Relaxed structures from a DFT study of the reaction Ru(cymene)(chd)* → Ru(chd)* + cymene* on Ru(0001) precovered with 10.1 H per nm²

They can include metastable forms and reference structures, such as a clean host or a free molecule. Learned potentials proposed many of the starting structures, and made any amorphous part.

A slab (H16Ru100), relaxed in rev-vdW-DF2 with the first 50 atoms held:
116
Lattice="13.5531 0 0 -6.7765 11.7373 0 0 0 27.5" pbc="T T F"
Ru 0 1.565 6
Ru 2.711 1.565 6
Ru 5.421 1.565 6
Ru 8.132 1.565 6
Ru 10.842 1.565 6
Ru -1.355 3.912 6
Ru 1.355 3.912 6
Ru 4.066 3.912 6
Ru 6.777 3.912 6
Ru 9.487 3.912 6
Ru -2.711 6.26 6
Ru 0 6.26 6
Ru 2.711 6.26 6
Ru 5.421 6.26 6
Ru 8.132 6.26 6
Ru -4.066 8.607 6
Ru -1.355 8.607 6
Ru 1.355 8.607 6
Ru 4.066 8.607 6
Ru 6.776 8.607 6
Ru -5.421 10.955 6
Ru -2.711 10.955 6
Ru 0 10.955 6
Ru 2.711 10.955 6
Ru 5.421 10.955 6
Ru 1.355 0.782 8.138
Ru 4.066 0.782 8.138
Ru 6.777 0.782 8.138
Ru 9.487 0.782 8.138
Ru 12.198 0.782 8.138
Ru 0 3.13 8.138
Ru 2.711 3.13 8.138
Ru 5.421 3.13 8.138
Ru 8.132 3.13 8.138
Ru 10.843 3.13 8.138
Ru -1.355 5.477 8.138
Ru 1.355 5.477 8.138
Ru 4.066 5.477 8.138
Ru 6.777 5.477 8.138
Ru 9.487 5.477 8.138
Ru -2.711 7.825 8.138
Ru 0 7.825 8.138
Ru 2.711 7.825 8.138
Ru 5.421 7.825 8.138
Ru 8.132 7.825 8.138
Ru -4.066 10.172 8.138
Ru -1.355 10.172 8.138
Ru 1.355 10.172 8.138
Ru 4.066 10.172 8.138
Ru 6.777 10.172 8.138
Ru 0.001 1.565 10.27
Ru 2.714 1.563 10.269
Ru 5.426 1.562 10.256
Ru 8.132 1.559 10.26
Ru 10.841 1.565 10.259
Ru -1.357 3.914 10.27
Ru 1.357 3.91 10.271
Ru 4.068 3.91 10.267
Ru 6.782 3.912 10.262
Ru 9.485 3.91 10.262
Ru -2.71 6.259 10.257
Ru -0.001 6.26 10.259
Ru 2.713 6.261 10.264
Ru 5.421 6.259 10.264
Ru 8.132 6.261 10.259
Ru -4.062 8.605 10.266
Ru -1.352 8.608 10.265
Ru 1.351 8.611 10.259
Ru 4.063 8.609 10.271
Ru 6.778 8.605 10.265
Ru -2.705 10.95 10.262
Ru -5.418 10.955 10.266
Ru 0.008 10.956 10.261
Ru 2.705 10.958 10.261
Ru 5.42 10.953 10.262
Ru 6.784 0.78 12.323
Ru 9.481 0.779 12.322
Ru 8.134 3.089 12.344
Ru 0.01 7.824 12.323
Ru 2.677 7.843 12.343
Ru -1.318 10.173 12.342
Ru 1.36 10.167 12.322
Ru 4.035 10.192 12.343
Ru 1.358 0.788 12.392
Ru 4.103 0.776 12.361
Ru 12.163 0.779 12.362
Ru 0 3.128 12.391
Ru 2.711 3.127 12.393
Ru 5.443 3.102 12.362
Ru 10.825 3.101 12.362
Ru -1.335 5.509 12.364
Ru 1.343 5.507 12.362
Ru 4.045 5.486 12.393
Ru 6.777 5.455 12.39
Ru 9.505 5.466 12.388
Ru -2.672 7.821 12.368
Ru 5.397 7.838 12.395
Ru 8.132 7.825 12.389
Ru -4.047 10.179 12.393
Ru 6.759 10.184 12.391
H 1.356 2.349 13.443
H 4.118 2.322 13.427
H 12.147 2.323 13.431
H -0.005 4.746 13.431
H 2.707 4.718 13.427
H 5.436 4.682 13.413
H 8.138 4.67 13.412
H 10.824 4.703 13.412
H -4.047 7.03 13.412
H 6.772 7.037 13.411
H 4.041 7.06 13.425
H -5.419 9.391 13.415
H -2.663 9.39 13.419
H 5.395 9.405 13.425
H -4.039 11.725 13.422
H 6.751 11.727 13.422
